Relaxed point defects in Sr6GeAsN2 (Pmn21)

Each is one defect in a periodic cell, named by the atoms that it adds and removes. Nearby atoms may have rearranged, and its site needn't be the most stable one. Unless it was free, the lattice is the bulk crystal's, which may come from another functional.

One N vacancy (As6Ge6N11Sr36), relaxed in r2SCAN:
59
Lattice="0 -7.2499 7.2038 -10.2338 0 7.2038 -20.4677 -14.4997 7.2038" pbc="T T T"
Sr -5.096 -1.674 4.052
Sr -8.04 -6.956 5.126
Sr -8.009 -3.331 5.713
Sr -5.14 -5.338 6.724
As -10.281 -1.555 7.107
N -17.902 -12.67 7.197
As -10.286 -8.821 7.215
N -12.792 -5.423 7.213
N -7.664 -5.423 7.193
N -2.556 -5.415 7.181
Ge -15.256 -9.268 7.333
Sr -10.172 -5.566 7.64
Sr -17.605 -7.499 8.696
Sr -7.248 -7.493 8.712
Sr -13.044 -7.31 8.66
Sr -17.623 -14.747 8.769
Sr -2.836 -7.469 8.83
Sr -13.09 -11.246 9.102
Sr -17.605 -11.179 9.259
Sr -7.282 -11.171 9.287
Sr -13.123 -3.881 9.345
Sr -20.48 -9.18 10.319
Sr -20.462 -16.416 10.354
Sr -10 -9.049 10.401
As -15.313 -12.889 10.732
As -15.308 -5.783 10.716
N -23.02 -16.328 10.824
N -17.907 -16.331 10.808
Ge -20.481 -12.499 10.817
N -7.644 -9.07 10.76
N -17.938 -9.05 10.819
Ge -10.307 -12.326 10.888
Ge -10.317 -5.347 10.856
Sr -15.573 -9.009 11.109
Sr -15.351 -16.191 11.242
Sr -12.489 -14.267 12.313
Sr -18.24 -14.239 12.345
Sr -22.689 -14.259 12.383
Sr -7.941 -6.972 12.373
Sr -12.575 -6.942 12.576
Sr -22.696 -10.609 12.844
Sr -22.681 -17.815 12.908
Sr -18.224 -17.843 12.884
Sr -18.312 -10.586 12.902
Sr -12.456 -10.754 13.016
Sr -15.388 -12.564 13.917
Sr -25.592 -12.646 13.962
As -20.437 -16.051 14.349
Ge -15.231 -9.203 14.301
Ge -25.608 -16.507 14.445
N -23.03 -12.689 14.433
N -17.902 -12.658 14.407
Sr -20.451 -20.017 14.799
Sr -20.442 -12.777 14.842
Sr -23.338 -14.788 15.948
Sr -27.778 -18.401 16.497
Sr -23.381 -18.396 16.48
As -25.573 -20.184 17.969
N -23.019 -16.324 17.999
